Relaxed point defects in VPO5 (Cc)

Each is one defect in a periodic cell, named by the atoms that it adds and removes. Nearby atoms may have rearranged, and its site needn't be the most stable one. Unless it was free, the lattice is the bulk crystal's, which may come from another functional.

O in place of one V atom (O51P10V9, charge +1), loosely relaxed in r2SCAN:
70
Lattice="-3.2408 6.9433 6.4873 6.8614 3.4717 -6.4663 -4.0002 6.9433 -6.5293" pbc="T T T"
V 1.327 8.784 -9.797
O -0.401 8.748 -9.081
O 2.141 9.332 -8.541
O 1.031 12.04 -7.785
O -1.001 10.424 -7.274
O 2.696 6.871 -7.245
V 3.252 8.487 -6.495
V -0.38 12.039 -6.491
O 5.018 4.728 -6.368
O -0.089 13.847 -6.277
O -0.131 6.889 -6.226
O 1.479 8.739 -5.85
O -2.102 12.296 -5.738
O -3.04 8.276 -5.476
P 4.002 4.143 -5.22
O 0.492 4.552 -5.239
P 0.493 7.81 -5.159
O 3.988 7.981 -5.172
O 0.374 11.475 -5.21
P 0.509 14.765 -5.19
P -3.131 11.393 -5.069
O 3.181 5.279 -4.677
O -0.588 15.652 -4.636
O -0.593 8.648 -4.499
O 4.819 3.47 -4.144
O 1.232 6.981 -4.1
O -2.455 10.424 -4.114
O 1.137 13.949 -4.07
V 1.679 5.352 -3.323
V -1.981 8.8 -3.205
V 1.649 12.355 -3.247
O 1.909 3.535 -3.034
O -1.76 13.918 -2.981
O -1.832 6.977 -2.906
O -5.535 10.511 -2.851
O 1.83 10.505 -2.805
O -3.786 8.727 -2.684
O -0.087 5.212 -2.65
O -0.088 12.14 -2.553
O -1.132 2.557 -2.09
O 2.454 5.877 -2.032
O 3.596 8.942 -1.957
P 2.503 2.644 -1.916
P -1.164 5.994 -1.907
O -1.264 9.342 -1.903
P -4.806 9.539 -1.876
O -4.7 12.857 -1.948
P -1.15 13 -1.898
P 2.286 9.636 -1.662
O 1.499 1.59 -1.43
O -2.228 12.073 -1.36
O -2.213 5.057 -1.345
O 1.245 8.606 -1.281
O -4.104 10.336 -0.778
O -0.516 6.766 -0.749
O 2.629 10.505 -0.304
V -3.56 12.003 -0.034
O 0.467 1.923 0.14
V -0.056 8.348 0.075
O -3.415 6.826 0.229
O 0.153 3.643 0.31
O -0.062 10.164 0.387
O -5.315 12.202 0.633
O -1.771 8.542 0.757
O 0.816 7.894 1.332
P -2.86 7.695 1.369
O -3.937 8.622 1.878
O -0.234 5.27 2.088
O -2.281 6.861 2.515
V -1.655 5.38 3.43

O in place of one V atom (O51P10V9, charge -1), loosely relaxed in r2SCAN:
70
Lattice="-3.2408 6.9433 6.4873 6.8614 3.4717 -6.4663 -4.0002 6.9433 -6.5293" pbc="T T T"
O 0.914 10.507 -10.657
V 1.291 8.853 -9.766
O -0.448 8.839 -9.18
O 2.054 9.371 -8.458
O 1.009 12.087 -7.817
O -0.908 10.395 -7.271
O 2.678 6.928 -7.241
V 3.232 8.571 -6.48
V -0.369 12.002 -6.501
O -0.125 6.908 -6.241
O -0.116 13.855 -6.248
O 4.947 5.48 -5.765
O 1.489 8.738 -5.765
O -2.065 12.239 -5.717
O -3.424 8.043 -5.312
P 4.12 4.366 -5.156
O 0.401 4.543 -5.243
O 4.034 8.052 -5.201
P -3.175 11.318 -5.194
O 0.439 11.473 -5.229
P 0.473 7.792 -5.128
P 0.497 14.741 -5.148
O -0.645 8.659 -4.552
O 2.943 5.078 -4.489
O -0.554 15.642 -4.527
O -2.575 10.342 -4.163
O 1.13 6.942 -4.051
O 1.155 13.901 -4.068
V 1.589 5.28 -3.208
V -1.981 8.837 -3.225
V 1.668 12.277 -3.209
O -5.41 10.428 -3.006
O -1.795 13.964 -2.952
O -1.812 7.019 -2.931
O 1.877 10.471 -2.869
O 1.703 3.483 -2.844
O -0.173 5.21 -2.578
O 3.464 8.615 -2.59
O -3.729 8.653 -2.569
O -0.112 12.167 -2.546
O -1.183 2.481 -2.009
O -1.211 9.42 -1.961
O -4.88 12.771 -1.966
O 2.384 5.826 -1.931
P -1.197 6.078 -1.864
P -4.792 9.54 -1.916
P -1.167 13.041 -1.888
P 2.431 2.563 -1.823
P 2.452 9.49 -1.808
O 1.278 8.55 -1.427
O 1.577 1.483 -1.272
O -2.286 5.157 -1.342
O -2.249 12.112 -1.35
O -4.144 10.376 -0.812
O -0.567 6.88 -0.738
O 3.032 10.108 -0.588
V 0.05 8.552 -0.016
V -3.619 12.027 -0.04
O 0.248 3.62 0.148
O 0.033 1.624 0.303
O -3.377 6.921 0.261
O 0.279 10.363 0.252
O -1.7 8.715 0.708
O -5.339 12.202 0.669
O 0.882 8.035 1.244
P -2.749 7.819 1.358
O -3.829 8.71 1.928
O -0.199 5.262 2.023
O -2.113 6.964 2.452
V -1.652 5.326 3.257

O in place of one V atom (O51P10V9, charge -3), loosely relaxed in r2SCAN:
70
Lattice="-3.2408 6.9433 6.4873 6.8614 3.4717 -6.4663 -4.0002 6.9433 -6.5293" pbc="T T T"
O 0.806 10.439 -10.614
V 1.258 8.848 -9.747
O -0.454 8.792 -9.088
O 2.052 9.368 -8.455
O 0.98 12.105 -7.838
O 2.707 6.9 -7.262
O -0.919 10.427 -7.246
V 3.266 8.564 -6.525
V -0.368 12.018 -6.465
O -0.062 13.877 -6.274
O -0.12 6.911 -6.25
O -3.737 8.44 -5.838
O 1.532 8.709 -5.788
O 5.045 5.417 -5.676
O -1.972 12.329 -5.615
O 4.114 8.058 -5.27
P -3.2 11.432 -5.254
P 4.133 4.38 -5.15
O 0.4 4.536 -5.234
O 0.494 11.473 -5.23
P 0.492 7.793 -5.142
P 0.488 14.738 -5.128
O -3.187 7.765 -4.968
O -0.591 8.701 -4.589
O 2.915 5.069 -4.502
O -0.604 15.596 -4.528
O -2.591 10.389 -4.237
O 1.133 6.935 -4.07
O 1.128 13.889 -4.043
V -2.039 8.879 -3.363
V 1.587 5.254 -3.214
V 1.647 12.228 -3.212
O -1.798 7.021 -2.992
O -5.411 10.45 -3.015
O 1.867 10.444 -2.903
O -1.822 13.944 -2.938
O 1.732 3.466 -2.834
O 3.421 8.574 -2.733
O -0.177 5.217 -2.607
O -3.761 8.662 -2.575
O -0.146 12.132 -2.563
O -1.218 2.414 -1.992
O -1.274 9.39 -2.034
O 2.377 5.814 -1.937
P -1.204 6.108 -1.919
P 2.459 9.425 -1.853
P -4.808 9.547 -1.927
O -4.981 12.782 -1.911
P -1.182 13.02 -1.893
P 2.412 2.55 -1.764
O 1.224 8.533 -1.516
O -2.306 5.182 -1.409
O -2.261 12.102 -1.339
O 1.529 1.533 -1.193
O -0.604 6.894 -0.765
O -4.177 10.389 -0.814
O 3.078 9.972 -0.655
V 0.021 8.596 -0.091
V -3.639 12.026 -0.02
O 0.175 3.984 0.057
O 0.286 10.394 0.224
O -3.378 6.925 0.253
O -1.729 8.746 0.675
O -5.326 12.209 0.74
O 0.838 8.069 1.182
P -2.755 7.836 1.341
O -3.834 8.725 1.92
O -0.122 5.356 2.157
O -2.11 6.996 2.436
V -1.644 5.341 3.251

O in place of one V atom (O51P10V9, charge -2, atomic moments summing to 0.9 μB), loosely relaxed in r2SCAN:
70
Lattice="-3.2408 6.9433 6.4873 6.8614 3.4717 -6.4663 -4.0002 6.9433 -6.5293" pbc="T T T"
O 0.862 10.468 -10.643
V 1.269 8.845 -9.748
O -0.451 8.823 -9.13
O 2.042 9.376 -8.449
O 0.993 12.105 -7.836
O 2.697 6.911 -7.25
O -0.912 10.425 -7.251
V 3.256 8.57 -6.505
V -0.359 12.014 -6.463
O -0.063 13.87 -6.255
O -0.118 6.908 -6.245
O 1.521 8.717 -5.768
O 4.99 5.443 -5.717
O -1.973 12.297 -5.618
O 4.108 8.056 -5.258
P 4.108 4.355 -5.152
O 0.41 4.534 -5.247
O -3.386 7.841 -5.172
P -3.184 11.405 -5.221
O 0.502 11.465 -5.231
P 0.484 7.792 -5.131
P 0.503 14.739 -5.121
O -0.62 8.682 -4.577
O 2.924 5.075 -4.506
O -0.573 15.62 -4.515
O -2.577 10.369 -4.195
O 1.127 6.933 -4.058
O 1.142 13.89 -4.039
V -2.001 8.896 -3.286
V 1.576 5.261 -3.206
V 1.662 12.236 -3.205
O -1.805 7.048 -2.974
O -5.39 10.443 -3.021
O 1.865 10.441 -2.903
O -1.802 13.959 -2.94
O 1.717 3.475 -2.835
O 3.43 8.568 -2.712
O -0.192 5.216 -2.611
O -3.729 8.662 -2.56
O -0.131 12.143 -2.553
O -1.198 2.423 -1.99
O -1.231 9.46 -2.006
O 2.358 5.825 -1.929
P -1.214 6.103 -1.911
P 2.454 9.424 -1.856
P -4.798 9.548 -1.922
O -4.969 12.775 -1.906
P -1.17 13.028 -1.888
P 2.422 2.564 -1.78
O 1.228 8.525 -1.501
O -2.318 5.184 -1.404
O -2.262 12.113 -1.347
O 1.559 1.517 -1.214
O -0.599 6.884 -0.762
O -4.163 10.39 -0.809
O 3.063 9.983 -0.65
V 0.038 8.562 -0.068
V -3.63 12.028 -0.03
O 0.196 3.876 0.115
O 0.285 10.371 0.227
O -3.38 6.924 0.264
O 0.072 1.507 0.481
O -1.71 8.726 0.683
O -5.318 12.211 0.735
O 0.869 8.039 1.194
P -2.747 7.83 1.352
O -3.82 8.725 1.93
O -0.114 5.347 2.154
O -2.106 6.984 2.447
V -1.639 5.337 3.257

O in place of one P atom (O51P9V10, charge +1), loosely relaxed in r2SCAN:
70
Lattice="-3.2408 6.9433 6.4873 6.8614 3.4717 -6.4663 -4.0002 6.9433 -6.5293" pbc="T T T"
O 0.756 10.471 -10.557
V 1.307 8.822 -9.836
O 1.226 13.853 -9.726
O -0.48 8.623 -9.126
O 2.085 9.324 -8.536
O 0.249 11.166 -7.723
O 2.683 7.011 -7.275
O -0.803 10.257 -7.241
V 3.286 8.623 -6.505
V -0.477 12.108 -6.314
O -0.054 13.848 -6.256
O -0.147 7.115 -6.2
O 5.086 5.268 -5.797
O 1.54 8.867 -5.763
O -2.18 12.134 -5.727
O 0.374 4.652 -5.418
O -3.251 8.043 -5.203
O 4.023 8.059 -5.213
P 0.543 14.797 -5.15
P 4.065 4.367 -5.101
P 0.541 7.972 -5.077
P -3.286 11.268 -5.095
O 0.359 11.587 -5.055
O -0.556 15.705 -4.636
O 3.002 5.272 -4.492
O -0.554 8.843 -4.477
O 1.153 7.056 -4.032
O -2.655 10.418 -3.976
O 1.18 13.985 -4.044
V -1.961 8.842 -3.263
V 1.643 5.413 -3.215
V 1.705 12.31 -3.243
O -1.689 13.953 -3.068
O -1.783 7.027 -2.978
O 1.881 10.496 -2.968
O 1.864 3.542 -2.907
O -0.114 5.243 -2.623
O -3.839 8.479 -2.613
O -0.037 12.185 -2.491
O 3.442 8.602 -2.443
O -1.098 2.403 -1.986
P 2.452 2.522 -1.957
O 2.357 5.946 -1.902
P -1.145 6.109 -1.892
O -1.305 9.372 -1.915
P 2.444 9.573 -1.864
O -4.735 12.329 -1.872
P -1.109 13.092 -1.92
O -4.516 9.263 -1.749
O -2.235 12.223 -1.376
O -2.204 5.176 -1.343
O 1.288 8.749 -1.321
O 1.454 1.691 -1.219
O -3.839 10.032 -1.023
O -0.496 6.937 -0.794
O 3.092 10.408 -0.748
V -3.617 12.347 -0.128
V -0.038 1.607 0.026
V 0.011 8.575 0.043
O 0.177 3.437 0.302
O -3.317 6.95 0.251
O 0.172 10.411 0.325
O -5.329 12.206 0.576
O -1.667 8.682 0.815
O 0.901 8.055 1.264
P -2.736 7.776 1.442
O -0.313 5.285 1.949
O -3.845 8.736 1.898
O -2.215 6.922 2.56
V -1.669 5.072 3.307

O in place of one P atom (O51P9V10, charge -1, atomic moments summing to 1.7 μB), loosely relaxed in r2SCAN:
70
Lattice="-3.2408 6.9433 6.4873 6.8614 3.4717 -6.4663 -4.0002 6.9433 -6.5293" pbc="T T T"
V 1.241 8.826 -9.796
O -0.5 8.681 -9.069
O 2.039 9.349 -8.514
O 0.584 11.683 -7.849
O 2.726 6.989 -7.314
O -1.002 10.303 -7.195
V 3.21 8.649 -6.517
V -0.363 11.978 -6.391
O -0.226 7.033 -6.273
O -0.116 13.795 -6.226
O 5.082 5.269 -5.813
O 1.457 8.787 -5.842
O -2.11 12.122 -5.731
O 0.395 4.696 -5.319
P 0.434 7.895 -5.158
O -3.256 8.04 -5.219
O 3.958 8.084 -5.238
P 4.069 4.368 -5.118
P -3.227 11.293 -5.123
O 0.527 11.517 -5.125
P 0.477 14.734 -5.148
O -0.634 8.79 -4.558
O -0.589 15.67 -4.609
O 2.989 5.255 -4.529
O 1.075 7.014 -4.097
O 4.752 3.524 -4.043
O -2.639 10.432 -3.984
O 1.131 13.946 -4.022
V 1.574 5.354 -3.278
V 1.663 12.277 -3.26
V -1.976 8.882 -3.218
O -1.781 7.044 -2.977
O 1.869 10.46 -2.957
O -1.754 13.952 -3.03
O 1.825 3.528 -2.922
O -0.178 5.201 -2.623
O -0.096 12.153 -2.558
O 3.466 8.595 -2.45
O -3.679 8.582 -2.371
O -1.202 2.389 -1.969
O 2.282 5.933 -1.982
O -1.172 9.425 -1.953
P 2.428 2.589 -1.858
P -1.169 6.115 -1.905
P 2.463 9.542 -1.86
O -4.714 12.357 -1.865
P -1.123 13.073 -1.925
O -4.311 9.506 -1.548
O 1.35 1.658 -1.319
O -2.254 5.227 -1.332
O 1.324 8.691 -1.309
O -2.202 12.19 -1.337
O -0.482 6.918 -0.807
O -3.521 10.107 -0.676
O 3.069 10.385 -0.734
V -3.641 12.189 -0.13
V -0.022 1.61 0.002
V 0.021 8.557 0.028
O 0.201 3.434 0.297
O -3.408 6.974 0.29
O 0.193 10.391 0.306
O -5.353 12.112 0.592
O -1.665 8.651 0.778
O 0.877 8.045 1.279
P -2.741 7.782 1.446
O -0.262 5.312 1.916
O -3.786 8.77 1.975
O -2.193 6.911 2.528
O -1.598 3.472 3.158
V -1.619 5.069 3.288

O in place of one P atom (O51P9V10, charge -3), loosely relaxed in r2SCAN:
70
Lattice="-3.2408 6.9433 6.4873 6.8614 3.4717 -6.4663 -4.0002 6.9433 -6.5293" pbc="T T T"
V 1.22 8.787 -9.792
O -0.505 8.615 -9.08
O 2.007 9.315 -8.502
O 1.395 13.37 -8.341
O 0.812 12.139 -8.06
O 2.739 6.93 -7.319
O -0.87 10.369 -7.332
V -0.411 12.069 -6.6
V 3.232 8.574 -6.514
O -0.144 13.888 -6.282
O -0.137 6.961 -6.188
O -2.152 12.209 -5.883
O 5.18 5.206 -5.773
O 1.558 8.719 -5.791
O -3.126 7.928 -5.349
O 4.063 8.021 -5.257
O 0.434 11.557 -5.324
P 0.472 14.761 -5.167
P 4.092 4.36 -5.117
P 0.43 7.86 -5.134
P -3.116 11.277 -5.142
O 0.576 4.699 -4.938
O -0.646 15.628 -4.596
O 3.085 5.321 -4.53
O -0.553 8.826 -4.54
O 1.061 13.891 -4.053
O 4.714 3.48 -4.028
O 1.141 7.07 -3.976
O -2.421 10.533 -4.036
V 1.607 5.408 -3.306
V 1.57 12.263 -3.254
O 5.063 6.831 -3.149
V -2 8.854 -3.122
O 1.921 3.522 -3.017
O -1.518 6.965 -3.027
O -1.823 13.9 -2.982
O 1.729 10.44 -2.936
O -3.503 8.504 -2.709
O 3.389 8.633 -2.605
O -0.17 12.118 -2.578
O -0.047 5.114 -2.41
O -1.286 2.391 -1.978
O 2.391 5.887 -1.972
O -4.9 12.462 -2.013
P 2.47 2.621 -1.926
P -1.109 6.076 -1.883
P 2.411 9.529 -1.895
P -1.201 13.006 -1.882
O -1.183 9.277 -1.733
O 1.365 1.729 -1.377
O -2.269 5.22 -1.37
O -2.237 12.108 -1.274
O 1.377 8.634 -1.246
O 3.112 10.38 -0.832
O -0.538 6.881 -0.695
O -3.825 10.281 -0.238
V 0.049 1.578 -0.033
V -0.074 8.583 -0.031
V -3.523 11.804 0.138
O 0.28 3.386 0.319
O -3.378 6.929 0.273
O 0.192 10.439 0.286
O -5.327 12.203 0.739
O -1.745 8.727 0.814
O 0.755 8.094 1.272
P -2.783 7.792 1.402
O -0.25 5.201 1.91
O -3.873 8.662 2.01
O -2.154 6.919 2.475
V -1.676 5.174 3.161

O in place of one P atom (O51P9V10, charge -5), loosely relaxed in r2SCAN:
70
Lattice="-3.2408 6.9433 6.4873 6.8614 3.4717 -6.4663 -4.0002 6.9433 -6.5293" pbc="T T T"
V 1.176 8.77 -9.772
O -0.55 8.617 -9.082
O 1.944 9.327 -8.483
O 1.03 11.843 -7.51
O 2.734 6.96 -7.277
O -0.977 10.293 -7.248
V -0.179 11.946 -6.469
V 3.254 8.578 -6.447
O -0.122 7.015 -6.232
O -0.117 13.859 -6.201
O 5.081 5.22 -5.853
O -2.134 12.187 -5.87
O 1.576 8.732 -5.726
O -3.233 8.034 -5.277
P 4.044 4.32 -5.192
O 4.084 8.002 -5.212
P 0.426 7.861 -5.126
P -3.13 11.337 -5.147
P 0.453 14.766 -5.128
O 0.415 4.643 -5.012
O 0.489 11.539 -4.999
O 2.925 5.199 -4.69
O -0.568 8.808 -4.535
O -0.68 15.618 -4.536
O 4.649 3.467 -4.085
O 1.111 7.023 -3.999
O -2.524 10.497 -4.035
O 1.09 13.953 -3.986
V 1.568 5.329 -3.355
O 5.058 6.045 -3.393
V 1.57 12.245 -3.303
O -1.573 6.935 -3.053
V -2.038 8.862 -3.122
O 1.856 3.472 -2.988
O 1.809 10.413 -2.941
O -5.33 10.599 -2.896
O -1.832 13.889 -2.928
O -3.481 8.488 -2.538
O 3.526 8.657 -2.533
O -0.136 12.135 -2.503
O -0.073 5.094 -2.422
O 2.464 5.821 -2.11
O -1.259 2.344 -2.007
P 2.423 2.593 -1.868
P -1.14 6.056 -1.912
P 2.477 9.517 -1.877
O -1.108 9.271 -1.801
O -4.692 12.832 -1.842
P -1.182 13.009 -1.832
O 1.308 1.684 -1.359
O -2.284 5.213 -1.359
O 1.431 8.57 -1.301
O -2.18 12.085 -1.213
O 3.076 10.365 -0.764
O -0.538 6.863 -0.744
O -4.05 10.427 -0.475
V -0.039 8.551 -0.102
V -0.02 1.648 -0.017
V -3.645 11.891 0.051
O 0.238 10.379 0.172
O 0.186 3.444 0.33
O -3.343 6.919 0.326
O -1.729 8.744 0.737
O -5.401 12.282 0.79
O 0.752 8.071 1.23
P -2.738 7.835 1.413
O -0.219 5.313 1.928
O -3.825 8.731 1.975
O -2.106 7.02 2.516
V -1.486 5.369 3.369

O in place of one P atom (O51P9V10, charge +2, atomic moments summing to 0.9 μB), loosely relaxed in r2SCAN:
70
Lattice="-3.2408 6.9433 6.4873 6.8614 3.4717 -6.4663 -4.0002 6.9433 -6.5293" pbc="T T T"
V 1.308 8.823 -9.836
O 1.205 13.828 -9.683
O -0.497 8.58 -9.144
O 2.044 9.337 -8.515
O 0.204 11.151 -7.797
O 2.695 7.008 -7.278
O -0.797 10.296 -7.31
V 3.296 8.608 -6.5
V -0.521 12.186 -6.331
O -0.131 7.12 -6.188
O -0.087 13.903 -6.245
O 5.08 5.26 -5.787
O 1.557 8.867 -5.752
O -2.198 12.151 -5.731
O 0.384 4.67 -5.392
O -3.257 8.044 -5.188
O 4.04 8.046 -5.214
P 4.054 4.351 -5.112
P 0.553 7.977 -5.065
P -3.285 11.257 -5.082
O 0.348 11.605 -5.132
P 0.551 14.832 -5.133
O -0.537 15.741 -4.601
O 2.978 5.253 -4.516
O -0.542 8.854 -4.475
O 4.726 3.514 -4.025
O 1.162 7.061 -4.012
O -2.639 10.424 -3.967
O 1.179 13.985 -4.048
V -1.942 8.84 -3.256
V 1.642 5.411 -3.236
V 1.693 12.33 -3.221
O -1.69 13.96 -3.067
O -1.768 7.026 -2.981
O 1.84 3.512 -2.934
O 1.846 10.514 -2.948
O -0.099 5.24 -2.61
O -3.828 8.474 -2.595
O 3.433 8.655 -2.503
O -0.049 12.191 -2.514
O -1.114 2.426 -1.968
P 2.417 2.469 -2.014
O 2.415 5.892 -1.917
P -1.141 6.105 -1.892
O -1.279 9.357 -1.907
P 2.432 9.592 -1.863
O -4.74 12.315 -1.866
P -1.115 13.095 -1.919
O -4.484 9.248 -1.715
O -2.235 12.225 -1.369
O -2.208 5.181 -1.348
O 1.316 8.715 -1.322
O 1.446 1.678 -1.212
O -3.796 10.034 -1.018
O -0.495 6.931 -0.785
O 3.09 10.404 -0.742
V -3.602 12.353 -0.111
V -0.049 1.604 0.045
V 0.024 8.558 0.031
O 0.179 3.434 0.311
O -3.31 6.95 0.253
O 0.181 10.395 0.3
O -5.319 12.22 0.582
O -1.655 8.682 0.846
O 0.913 8.045 1.255
P -2.746 7.783 1.432
O -3.852 8.721 1.913
O -0.318 5.269 1.967
O -2.197 6.94 2.561
V -1.661 5.043 3.313

O in place of one P atom (O51P9V10, charge -2, atomic moments summing to 0.9 μB), loosely relaxed in r2SCAN:
70
Lattice="-3.2408 6.9433 6.4873 6.8614 3.4717 -6.4663 -4.0002 6.9433 -6.5293" pbc="T T T"
V 1.238 8.789 -9.767
O 1.279 13.778 -9.673
O -0.488 8.62 -9.059
O 2.021 9.325 -8.477
O 1.025 13.542 -8.356
O 0.794 12.228 -8.118
O -0.861 10.418 -7.353
O 2.754 6.907 -7.292
V -0.48 12.087 -6.553
V 3.236 8.55 -6.492
O -0.134 6.936 -6.229
O -0.173 13.876 -6.225
O 5.184 5.186 -5.781
O 1.552 8.691 -5.789
O -2.18 12.21 -5.842
O -3.154 7.929 -5.285
O 0.402 11.528 -5.341
P 0.413 7.828 -5.156
O 4.063 8.037 -5.215
P 4.095 4.339 -5.117
P -3.125 11.236 -5.119
P 0.485 14.768 -5.132
O 0.566 4.602 -4.998
O -0.576 8.782 -4.564
O -0.629 15.637 -4.566
O 3.087 5.293 -4.523
O 4.725 3.466 -4.027
O 1.117 7.018 -4.006
O -2.413 10.513 -4.024
O 1.073 13.886 -4.027
V 1.572 5.37 -3.321
V 1.593 12.264 -3.222
V -1.997 8.829 -3.095
O 1.892 3.49 -3.017
O -1.599 6.936 -3.009
O -1.783 13.9 -2.974
O 1.805 10.43 -2.936
O -3.508 8.589 -2.602
O 3.463 8.618 -2.616
O -0.131 12.112 -2.559
O -0.082 5.093 -2.453
O -1.235 2.379 -1.962
O 2.351 5.855 -1.981
O -4.89 12.67 -2.039
P 2.476 2.62 -1.917
P -1.127 6.053 -1.883
P 2.459 9.509 -1.886
P -1.18 12.999 -1.871
O -1.105 9.256 -1.758
O 1.407 1.722 -1.315
O -2.256 5.184 -1.331
O 1.439 8.595 -1.254
O -2.22 12.088 -1.299
O 3.169 10.345 -0.821
O -0.514 6.858 -0.716
O -3.928 10.339 -0.409
V -0.057 8.572 -0.061
V 0.056 1.555 -0.007
V -3.523 11.819 0.097
O 0.275 3.378 0.329
O -3.394 6.923 0.267
O 0.218 10.418 0.272
O -1.758 8.744 0.749
O -5.329 12.197 0.74
P -2.807 7.839 1.344
O 0.741 8.079 1.261
O -0.271 5.157 1.946
O -3.895 8.691 1.962
O -2.142 7.001 2.461
V -1.664 5.359 3.148

O in place of one P atom (O51P9V10, charge -4, atomic moments summing to 0.8 μB), loosely relaxed in r2SCAN:
70
Lattice="-3.2408 6.9433 6.4873 6.8614 3.4717 -6.4663 -4.0002 6.9433 -6.5293" pbc="T T T"
V 1.199 8.768 -9.767
O 0.983 13.027 -9.718
O -0.517 8.623 -9.039
O 1.993 9.313 -8.49
O 0.973 11.824 -7.592
O 2.745 6.944 -7.274
O -1.022 10.281 -7.198
V -0.199 11.956 -6.493
V 3.252 8.57 -6.447
O -0.121 6.975 -6.215
O -0.098 13.867 -6.231
O -2.137 12.209 -5.869
O 5.117 5.225 -5.789
O 1.575 8.704 -5.734
O -3.183 8.024 -5.302
P 4.057 4.315 -5.177
O 4.081 8.016 -5.192
P -3.118 11.325 -5.168
P 0.428 7.839 -5.119
P 0.46 14.764 -5.142
O 0.466 4.594 -4.98
O 0.487 11.545 -5.043
O 2.979 5.225 -4.634
O -0.682 15.614 -4.558
O -0.563 8.79 -4.53
O 4.662 3.454 -4.07
O 1.113 7.004 -3.99
O -2.521 10.496 -4.049
O 1.071 13.944 -3.988
V 1.584 5.322 -3.316
V 1.549 12.249 -3.305
V -2.031 8.853 -3.133
O 1.887 3.47 -2.981
O -1.575 6.928 -3.048
O 1.799 10.414 -2.953
O -1.829 13.889 -2.929
O -5.317 10.582 -2.818
O -3.499 8.495 -2.579
O 3.532 8.678 -2.55
O -0.156 12.12 -2.516
O -0.068 5.092 -2.414
O 2.451 5.82 -2.053
O -1.281 2.345 -2.011
P 2.434 2.591 -1.852
P -1.138 6.053 -1.904
P 2.467 9.526 -1.887
O -4.738 12.882 -1.943
O -1.105 9.269 -1.815
P -1.186 13.004 -1.831
O 1.305 1.667 -1.384
O -2.272 5.205 -1.336
O 1.438 8.575 -1.298
O -2.201 12.094 -1.216
O 3.071 10.376 -0.77
O -0.535 6.873 -0.745
O -4.038 10.426 -0.476
V -0.052 8.564 -0.11
V 0.005 1.632 -0.027
V -3.603 11.866 0.109
O 0.234 10.404 0.179
O 0.209 3.426 0.304
O -3.369 6.923 0.311
O -1.759 8.769 0.691
O -5.371 12.273 0.802
O 0.717 8.082 1.233
P -2.769 7.868 1.37
O -0.245 5.27 1.898
O -3.845 8.748 1.963
O -2.104 7.062 2.476
V -1.521 5.449 3.281

V in place of one O atom (O49P10V11, charge +1, atomic moments summing to 1.9 μB), loosely relaxed in r2SCAN:
70
Lattice="-3.2408 6.9433 6.4873 6.8614 3.4717 -6.4663 -4.0002 6.9433 -6.5293" pbc="T T T"
O 2.784 8.83 -10.98
O 0.909 10.566 -10.622
V 2.864 10.688 -9.956
V 1.029 8.626 -9.88
O -0.616 8.723 -9.114
O 2.012 9.474 -8.733
O 0.902 12.197 -7.8
O 2.733 6.908 -7.262
O -0.923 10.406 -7.273
V -0.382 12.054 -6.47
V 3.226 8.55 -6.449
O -0.11 6.826 -6.303
O -0.221 13.886 -6.11
O 4.987 5.373 -5.881
O 1.462 8.718 -5.92
O -2.128 12.247 -5.801
P 0.475 7.756 -5.237
P -3.207 11.381 -5.169
O 0.425 11.512 -5.201
P 4.069 4.412 -5.135
O 3.956 8.023 -5.135
P 0.535 14.758 -5.107
O -3.537 8.1 -5.001
O -0.608 8.626 -4.626
O 2.992 5.184 -4.427
O 1.192 6.984 -4.133
O -2.606 10.569 -4.012
O 1.169 13.924 -3.99
V -1.791 9.081 -3.268
V 1.528 5.369 -3.242
V 1.713 12.282 -3.21
O -5.388 10.396 -3.097
O -1.758 13.846 -2.976
O 1.923 10.454 -2.928
O 1.634 3.523 -2.837
O -2.11 7.115 -2.812
O -0.288 5.364 -2.737
O -0.019 12.12 -2.52
O 3.538 8.614 -2.414
P -4.762 9.405 -2.039
O -4.744 12.7 -2.006
O -1.089 2.35 -1.923
O 2.254 5.906 -1.933
P -1.274 6.143 -1.879
P -1.097 12.981 -1.873
P 2.364 2.653 -1.811
O -1.109 9.382 -1.837
P 2.496 9.542 -1.81
O -2.263 5.157 -1.294
O 1.373 8.652 -1.283
O -2.142 12.027 -1.336
O 1.399 1.664 -1.15
O -4.026 10.252 -0.962
O -0.538 6.945 -0.816
O 3.072 10.375 -0.668
V -0.116 1.714 -0.057
V -3.554 11.898 -0.112
V 0.023 8.576 0.005
O 0.218 3.52 0.267
O -3.374 6.909 0.284
O 0.205 10.39 0.333
O -5.282 12.102 0.615
O -1.666 8.652 0.793
O -2.785 11.397 1.195
O 0.905 8.104 1.309
P -2.761 7.781 1.405
O -0.315 5.333 1.883
O -3.838 8.731 1.923
O -2.203 6.944 2.545
V -1.612 5.276 3.27
